Relaxed structures: I41/amd MoB(001) on P63/mmc Cr2AlC(0001)

11 cells of MoB(001) on 16 of Cr2AlC(0001), with [1-30] along [7-5-20]; the film is strained by +3.4% and +0.1% in the plane and −1.1% along its normal. The learned potential PET-MAD placed the film on the substrate, for up to three pairs of terminations. DFT then relaxed up to 6 Å on each side of the interface, with the rest of the substrate held and the rest of the film rigid, and the same atoms of each slab alone.

The interface (32 Al, 66 B, 32 C, 64 Cr and 66 Mo atoms), relaxed in r2SCAN+rVV10:
260
Lattice="-2.8242 9.7834 0 -11.2969 0 0 0 0 38.4" pbc="T T F"
Al -11.302 1.637 7.443
Al -8.477 1.637 7.443
Al -5.653 1.637 7.443
Al -2.829 1.637 7.443
Al -9.89 4.082 7.443
Al -7.065 4.082 7.443
Al -4.241 4.082 7.443
Al -1.417 4.082 7.443
Al -11.302 6.528 7.443
Al -8.477 6.528 7.443
Al -5.653 6.528 7.443
Al -2.829 6.528 7.443
Al -12.714 8.974 7.443
Al -9.89 8.974 7.443
Al -7.065 8.974 7.443
Al -4.241 8.974 7.443
Cr -9.885 0.818 9.618
Cr -7.061 0.818 9.618
Cr -4.237 0.818 9.618
Cr -1.412 0.818 9.618
Cr -11.297 3.264 9.618
Cr -8.473 3.264 9.618
Cr -5.649 3.264 9.618
Cr -2.824 3.264 9.618
Cr -12.709 5.71 9.618
Cr -9.885 5.71 9.618
Cr -7.061 5.71 9.618
Cr -4.237 5.71 9.618
Cr -11.297 8.156 9.618
Cr -8.473 8.156 9.618
Cr -5.649 8.156 9.618
Cr -2.824 8.156 9.618
C -8.473 0.004 10.676
C -5.649 0.004 10.676
C -2.824 0.004 10.676
C 0 0.004 10.676
C -9.885 2.45 10.676
C -7.061 2.45 10.676
C -4.236 2.45 10.676
C -1.412 2.45 10.676
C -11.297 4.895 10.676
C -8.473 4.895 10.676
C -5.649 4.895 10.676
C -2.824 4.895 10.676
C -12.709 7.341 10.676
C -9.885 7.341 10.676
C -7.061 7.341 10.676
C -4.236 7.341 10.676
Cr -11.296 1.633 11.758
Cr -8.472 1.633 11.758
Cr -5.647 1.633 11.758
Cr -2.823 1.633 11.758
Cr -9.884 4.079 11.758
Cr -7.06 4.079 11.758
Cr -4.235 4.079 11.758
Cr -1.411 4.079 11.758
Cr -11.296 6.525 11.758
Cr -8.472 6.525 11.758
Cr -5.647 6.525 11.758
Cr -2.823 6.525 11.758
Cr -12.708 8.971 11.758
Cr -9.884 8.971 11.758
Cr -7.06 8.971 11.758
Cr -4.235 8.971 11.758
Al -9.888 0.828 13.821
Al -7.051 0.81 13.846
Al -1.438 0.825 13.839
Al -2.834 3.246 13.837
Al -11.305 3.271 13.818
Al -8.476 3.254 13.833
Al -12.714 5.719 13.817
Al -9.882 5.702 13.826
Al -7.054 5.692 13.837
Al -4.238 5.698 13.831
Al -11.285 8.155 13.825
Al -8.457 8.155 13.846
Al -5.653 8.167 13.848
Al -2.846 8.175 13.821
Al -4.241 0.816 13.865
Al -5.653 3.237 13.852
Cr -8.483 1.598 15.92
Cr -11.316 1.666 15.897
Cr -9.908 4.043 15.919
Cr -7.077 4.028 15.94
Cr -4.242 4.051 15.934
Cr -1.424 4.106 15.89
Cr -11.29 6.508 15.903
Cr -8.466 6.499 15.908
Cr -5.646 6.536 15.907
Cr -2.831 6.567 15.881
Cr -12.693 8.987 15.872
Cr -9.871 8.952 15.932
Cr -5.67 1.594 16.01
Cr -2.85 1.635 16.006
Cr -7.07 8.972 15.993
Cr -4.251 9.015 15.962
C -11.284 0.041 16.92
C -2.837 4.936 16.93
C -9.872 7.287 16.943
C -12.702 7.378 16.928
C -9.926 2.439 16.969
C -1.434 2.488 16.958
C -11.324 4.92 16.979
C -8.473 4.856 16.967
C -5.646 4.872 16.956
C -7.039 7.317 17.004
C -4.212 7.372 16.987
C -11.309 9.742 16.957
C -2.809 0.01 17.093
C -7.077 2.416 17.054
C -4.253 2.451 17.08
C -8.472 9.749 17.089
Cr -9.855 5.634 18.042
Cr -7.05 5.687 18.003
Cr -4.243 5.733 17.984
Cr -12.759 5.782 18.031
Cr -2.741 8.231 18.023
Cr -7.17 0.719 18.147
Cr -9.889 0.811 18.076
Cr -4.235 0.81 18.13
Cr -1.306 0.897 18.116
Cr -8.542 3.175 18.06
Cr -11.38 3.32 18.087
Cr -5.667 3.287 18.081
Cr -2.796 3.374 18.1
Cr -11.229 8.087 18.081
Cr -8.519 8.058 18.116
Cr -5.615 8.129 18.074
B -8.576 1.69 19.695
B -9.698 8.864 19.728
B -14.059 9.685 19.723
B -1.654 2.529 19.752
B -10.357 4.35 19.753
B -3.451 5.181 19.83
B -7.881 6.226 19.833
B -12.225 7.019 19.77
B -6.003 3.496 20.095
B -5.306 7.929 20.091
B -4.239 0.819 20.151
Mo -10.763 2.127 20.321
Mo -8.171 4.029 20.348
Mo -12.549 4.75 20.343
Mo -5.659 5.702 20.336
Mo -3.145 7.394 20.337
Mo -11.862 9.276 20.326
Mo -2.113 0.314 20.405
Mo -6.365 1.331 20.388
Mo -3.867 2.983 20.407
Mo -10.045 6.659 20.359
Mo -7.433 8.429 20.385
Mo -8.6 1.715 22.124
Mo -10.393 4.369 22.122
Mo -12.223 7.03 22.125
Mo -9.649 8.853 22.146
Mo -14.01 9.683 22.13
Mo -1.666 2.558 22.155
Mo -3.464 5.223 22.174
Mo -7.844 6.187 22.178
Mo -4.249 0.81 22.298
Mo -6.04 3.503 22.261
Mo -5.276 7.904 22.259
B -10.784 2.14 22.824
B -12.585 4.805 22.835
B -10.026 6.602 22.835
B -11.825 9.264 22.826
B -2.058 0.355 22.881
B -6.435 1.269 22.878
B -3.85 3.033 22.887
B -8.224 3.939 22.852
B -5.654 5.703 22.874
B -3.09 7.468 22.851
B -7.465 8.376 22.883
B -7.724 0.378 23.874
B -0.765 1.245 23.873
B -5.149 2.157 23.949
B -9.508 3.04 23.859
B -2.558 3.912 23.887
B -6.953 4.835 23.91
B -11.305 5.702 23.857
B -4.36 6.574 23.908
B -8.755 7.497 23.884
B -13.101 8.364 23.864
B -6.166 9.252 23.947
Mo -9.893 0.81 24.562
Mo -2.936 1.712 24.609
Mo -7.35 2.589 24.595
Mo -11.682 3.474 24.567
Mo -4.744 4.377 24.61
Mo -9.133 5.264 24.575
Mo -2.182 6.144 24.576
Mo -6.568 7.029 24.61
Mo -10.927 7.93 24.566
Mo -3.965 8.818 24.594
Mo -8.379 9.696 24.61
Mo -7.711 0.367 26.359
Mo -0.779 1.257 26.359
Mo -5.143 2.146 26.359
Mo -9.508 3.035 26.359
Mo -2.576 3.925 26.359
Mo -6.941 4.814 26.359
Mo -11.305 5.704 26.359
Mo -4.373 6.593 26.359
Mo -8.738 7.482 26.359
Mo -13.103 8.372 26.359
Mo -6.17 9.261 26.359
B -9.895 0.811 27.036
B -2.963 1.701 27.036
B -7.328 2.59 27.036
B -11.692 3.48 27.036
B -4.76 4.369 27.036
B -9.125 5.258 27.036
B -2.193 6.148 27.036
B -6.557 7.037 27.036
B -10.922 7.927 27.036
B -3.99 8.816 27.036
B -8.355 9.705 27.036
B -2.064 0.365 28.127
B -6.429 1.254 28.127
B -10.793 2.144 28.127
B -3.861 3.033 28.127
B -8.226 3.923 28.127
B -12.591 4.812 28.127
B -5.658 5.702 28.127
B -10.023 6.591 28.127
B -3.091 7.48 28.127
B -7.456 8.37 28.127
B -11.82 9.259 28.127
Mo -4.245 0.81 28.733
Mo -8.61 1.699 28.733
Mo -1.677 2.588 28.733
Mo -6.042 3.478 28.733
Mo -10.407 4.367 28.733
Mo -3.475 5.257 28.733
Mo -7.839 6.146 28.733
Mo -12.204 7.036 28.733
Mo -5.272 7.925 28.733
Mo -9.637 8.814 28.733
Mo -14.001 9.704 28.733
Mo -2.063 0.371 30.617
Mo -6.428 1.26 30.617
Mo -10.793 2.149 30.617
Mo -3.86 3.039 30.617
Mo -8.225 3.928 30.617
Mo -12.59 4.818 30.617
Mo -5.657 5.707 30.617
Mo -10.022 6.596 30.617
Mo -3.09 7.486 30.617
Mo -7.455 8.375 30.617
Mo -11.819 9.265 30.617
B -4.245 0.816 30.943
B -8.61 1.705 30.943
B -1.678 2.595 30.943
B -6.043 3.484 30.943
B -10.407 4.374 30.943
B -3.475 5.263 30.943
B -7.84 6.152 30.943
B -12.205 7.042 30.943
B -5.272 7.931 30.943
B -9.637 8.821 30.943
B -14.002 9.71 30.943

The strained slab of I41/amd MoB(001) alone (66 B and 66 Mo atoms), relaxed in r2SCAN+rVV10:
132
Lattice="-2.8242 9.7834 0 -11.2969 0 0 0 0 24" pbc="T T F"
B -4.261 0.807 6.475
B -8.626 1.697 6.475
B -1.694 2.586 6.475
B -6.059 3.475 6.475
B -10.424 4.365 6.475
B -3.491 5.254 6.475
B -7.856 6.144 6.476
B -12.221 7.033 6.475
B -5.288 7.923 6.475
B -9.653 8.812 6.475
B -14.018 9.701 6.475
Mo -2.079 0.363 6.876
Mo -6.444 1.252 6.876
Mo -10.809 2.142 6.876
Mo -3.876 3.031 6.876
Mo -8.241 3.92 6.876
Mo -12.606 4.81 6.876
Mo -5.674 5.699 6.876
Mo -10.038 6.589 6.876
Mo -3.106 7.478 6.876
Mo -7.471 8.367 6.876
Mo -11.836 9.257 6.876
Mo -4.262 0.807 8.716
Mo -8.626 1.697 8.716
Mo -1.694 2.586 8.716
Mo -6.059 3.475 8.716
Mo -10.424 4.365 8.716
Mo -3.491 5.254 8.716
Mo -7.856 6.144 8.716
Mo -12.221 7.033 8.716
Mo -5.289 7.923 8.716
Mo -9.653 8.812 8.716
Mo -14.018 9.701 8.716
B -2.079 0.363 9.371
B -6.444 1.252 9.371
B -10.809 2.141 9.371
B -3.876 3.031 9.371
B -8.241 3.92 9.371
B -12.606 4.81 9.371
B -5.674 5.699 9.371
B -10.038 6.588 9.371
B -3.106 7.478 9.371
B -7.471 8.367 9.371
B -11.836 9.257 9.371
B -7.728 0.363 10.419
B -0.795 1.252 10.419
B -5.16 2.141 10.419
B -9.525 3.031 10.419
B -2.593 3.92 10.419
B -6.957 4.81 10.419
B -11.322 5.699 10.419
B -4.39 6.588 10.419
B -8.755 7.478 10.419
B -13.119 8.367 10.419
B -6.187 9.257 10.419
Mo -9.91 0.807 11.104
Mo -2.978 1.697 11.104
Mo -7.343 2.586 11.104
Mo -11.707 3.476 11.104
Mo -4.775 4.365 11.104
Mo -9.14 5.254 11.104
Mo -2.208 6.144 11.104
Mo -6.572 7.033 11.104
Mo -10.937 7.923 11.104
Mo -4.005 8.812 11.104
Mo -8.37 9.701 11.104
Mo -7.727 0.363 12.877
Mo -0.795 1.252 12.877
Mo -5.16 2.141 12.877
Mo -9.525 3.031 12.877
Mo -2.592 3.92 12.877
Mo -6.957 4.81 12.877
Mo -11.322 5.699 12.877
Mo -4.39 6.588 12.877
Mo -8.754 7.478 12.877
Mo -13.119 8.367 12.877
Mo -6.187 9.257 12.877
B -9.912 0.807 13.554
B -2.979 1.696 13.554
B -7.344 2.586 13.554
B -11.709 3.475 13.554
B -4.777 4.364 13.554
B -9.141 5.254 13.554
B -2.209 6.143 13.554
B -6.574 7.033 13.554
B -10.939 7.922 13.554
B -4.006 8.811 13.554
B -8.371 9.701 13.554
B -2.08 0.36 14.645
B -6.445 1.25 14.645
B -10.81 2.139 14.645
B -3.878 3.029 14.645
B -8.242 3.918 14.645
B -12.607 4.808 14.645
B -5.675 5.697 14.645
B -10.04 6.586 14.645
B -3.107 7.476 14.645
B -7.472 8.365 14.645
B -11.837 9.255 14.645
Mo -4.261 0.805 15.251
Mo -8.626 1.695 15.251
Mo -1.694 2.584 15.251
Mo -6.059 3.473 15.251
Mo -10.423 4.363 15.251
Mo -3.491 5.252 15.251
Mo -7.856 6.141 15.251
Mo -12.221 7.031 15.251
Mo -5.288 7.92 15.251
Mo -9.653 8.81 15.251
Mo -14.018 9.699 15.251
Mo -2.079 0.366 17.135
Mo -6.444 1.255 17.135
Mo -10.809 2.145 17.135
Mo -3.877 3.034 17.135
Mo -8.242 3.924 17.135
Mo -12.606 4.813 17.135
Mo -5.674 5.702 17.135
Mo -10.039 6.592 17.135
Mo -3.107 7.481 17.135
Mo -7.471 8.371 17.135
Mo -11.836 9.26 17.135
B -4.262 0.811 17.461
B -8.627 1.701 17.461
B -1.695 2.59 17.461
B -6.059 3.48 17.461
B -10.424 4.369 17.461
B -3.492 5.258 17.461
B -7.857 6.148 17.461
B -12.221 7.037 17.461
B -5.289 7.927 17.461
B -9.654 8.816 17.461
B -14.018 9.705 17.461
